Relaxed structures: Fm-3m Rb2Se(110) on I-42d CuInSe2(110)

2 cells of Rb2Se(110) on 2 of CuInSe2(110), with [001] along [1-10]; the film is strained by +2.7% and +2.4% in the plane and −2.1% along its normal. The learned potential PET-MAD placed the film on the substrate, for up to three pairs of terminations. DFT then relaxed up to 6 Å on each side of the interface, with the rest of the substrate held and the rest of the film rigid, and the same atoms of each slab alone.

The interface (22 Cu, 22 In, 28 Rb and 58 Se atoms), relaxed in r2SCAN+rVV10:
130
Lattice="4.7131 6.689 0 -9.4933 6.689 0 0 0 53.76" pbc="T T F"
Se -6.941 7.616 6.985
Se 0.162 7.616 6.985
Se -2.388 4.078 7.152
Se -4.778 10.767 7.152
In -9.012 6.515 7.856
In -1.908 6.515 7.856
Cu -6.826 9.763 7.873
Cu 0.277 9.763 7.873
Cu -6.184 6.815 9.094
Cu 0.919 6.815 9.094
Se -5.91 4.343 9.197
Se 1.193 4.343 9.197
In -1.187 3.265 9.299
In -3.577 9.954 9.299
Se -3.761 7.378 9.43
Se 3.342 7.378 9.43
Se -7.209 7.451 11.198
Se -0.106 7.451 11.198
In -4.744 3.377 11.321
In 2.359 3.377 11.321
Cu -2.399 6.683 11.305
Cu 4.705 6.683 11.305
Se -2.302 4.273 11.456
Se -4.692 10.962 11.456
Se -1.115 0.937 13.246
Se -3.506 7.626 13.246
Cu -1.195 3.345 13.37
In -5.942 6.689 13.37
In 1.161 6.689 13.37
Cu -3.585 10.034 13.37
Se 1.099 4.08 13.493
Se -1.291 10.769 13.493
Se -2.453 4.08 15.292
Se -4.843 10.769 15.292
In 0 0 15.415
Cu -4.747 3.344 15.415
Cu 2.357 3.344 15.415
In -2.39 6.689 15.415
Se -7.057 7.626 15.539
Se 0.046 7.626 15.539
Se -5.862 4.282 17.337
Se 1.241 4.282 17.337
In -1.195 3.345 17.461
Cu -5.942 6.689 17.461
Cu 1.161 6.689 17.461
In -3.585 10.034 17.461
Se -3.648 7.424 17.584
Se 3.455 7.424 17.584
Se -7.199 7.424 19.383
Se -0.096 7.424 19.383
Cu 0 0 19.507
In -4.747 3.344 19.507
In 2.357 3.344 19.507
Cu -2.39 6.689 19.507
Se -2.31 4.282 19.63
Se -4.701 10.971 19.63
Se -1.115 0.937 21.429
Se -3.506 7.626 21.429
Cu -1.195 3.345 21.552
In -5.942 6.689 21.552
In 1.161 6.689 21.552
Cu -3.585 10.034 21.552
Se 1.099 4.08 21.676
Se -1.291 10.769 21.676
Se -4.906 10.752 23.402
Se -2.447 4.074 23.471
In -2.402 6.67 23.595
Cu -7.18 9.948 23.61
In -4.756 13.353 23.554
Cu -4.759 3.423 23.663
Se 0.011 7.684 23.658
Se -7.043 7.557 23.766
Cu 1.17 6.607 25.439
In -3.488 9.973 25.431
Se 1.258 4.225 25.547
In -1.238 3.428 25.696
Se -5.813 4.272 25.674
Se -3.796 7.387 25.716
Se 3.422 7.477 25.665
Cu -6.216 6.691 25.906
Cu -8.921 6.626 26.854
Cu -2.124 6.369 27.014
Se 0.046 7.092 27.457
Se -4.487 11.047 27.524
In 2.497 3.66 27.819
Se -2.583 4.169 27.845
In -0.322 9.595 27.845
Se -7.155 7.719 27.88
Rb 2.929 7.848 29.13
Rb -4.551 8.332 29.806
Se 2.674 4.666 30.221
Se -1.293 9.255 30.229
Rb -7.59 5.444 30.264
Rb -0.562 5.451 30.272
Se -6.033 6.927 32.945
Rb 4.309 6.923 32.898
Se -1.332 3.577 33.022
Rb -4.692 3.745 32.997
Rb -2.55 7.047 32.986
Rb 2.052 3.3 33.118
Rb -2.543 1.925 35.711
Rb -7.29 5.27 35.711
Rb -0.155 5.316 35.711
Se 3.382 5.293 35.714
Se -1.365 8.637 35.714
Rb -4.902 8.66 35.711
Rb -0.138 0.299 38.479
Rb -4.885 3.643 38.479
Se -1.348 3.62 38.482
Rb 2.187 3.598 38.479
Rb -2.56 6.942 38.479
Se -6.095 6.965 38.482
Rb -2.543 1.925 41.247
Rb -7.29 5.27 41.247
Rb -0.155 5.316 41.246
Se 3.382 5.293 41.249
Se -1.365 8.637 41.249
Rb -4.902 8.66 41.246
Rb -0.12 0.324 43.962
Rb 2.168 3.571 43.955
Rb -4.867 3.668 43.962
Rb -2.579 6.916 43.955
Se -1.357 3.622 44.122
Se -6.104 6.966 44.122
Se 3.373 5.292 46.581
Se -1.374 8.637 46.581
Rb -0.08 5.426 46.792
Rb 2.088 8.495 46.791
Rb -4.827 8.77 46.792
Rb -2.659 11.839 46.791

The strained slab of Fm-3m Rb2Se(110) alone (28 Rb and 14 Se atoms), relaxed in r2SCAN+rVV10:
42
Lattice="4.7131 6.689 0 -9.4933 6.689 0 0 0 30.24" pbc="T T F"
Rb -0.075 5.419 6.809
Rb 2.091 8.489 6.808
Rb -4.822 8.764 6.809
Rb -2.655 11.833 6.808
Se 3.377 5.285 7.02
Se -1.37 8.63 7.02
Se -1.352 3.614 9.48
Se -6.099 6.959 9.48
Rb -0.116 0.316 9.638
Rb 2.172 3.564 9.643
Rb -4.862 3.66 9.638
Rb -2.575 6.908 9.643
Rb -2.539 1.918 12.351
Rb -7.286 5.263 12.351
Rb -0.152 5.308 12.351
Se 3.385 5.285 12.354
Se -1.362 8.63 12.354
Rb -4.898 8.653 12.351
Rb -0.135 0.291 15.119
Rb -4.882 3.636 15.119
Se -1.345 3.613 15.122
Rb 2.191 3.59 15.119
Rb -2.556 6.935 15.119
Se -6.091 6.958 15.122
Rb -2.539 1.918 17.887
Rb -7.286 5.263 17.887
Rb -0.152 5.308 17.887
Se 3.385 5.285 17.89
Se -1.362 8.63 17.89
Rb -4.898 8.653 17.887
Rb -0.117 0.317 20.602
Rb 2.171 3.564 20.596
Rb -4.863 3.661 20.602
Rb -2.576 6.909 20.596
Se -1.354 3.614 20.762
Se -6.1 6.959 20.762
Se 3.376 5.285 23.221
Se -1.37 8.63 23.221
Rb -0.077 5.418 23.432
Rb 2.091 8.488 23.431
Rb -4.823 8.763 23.432
Rb -2.655 11.832 23.431
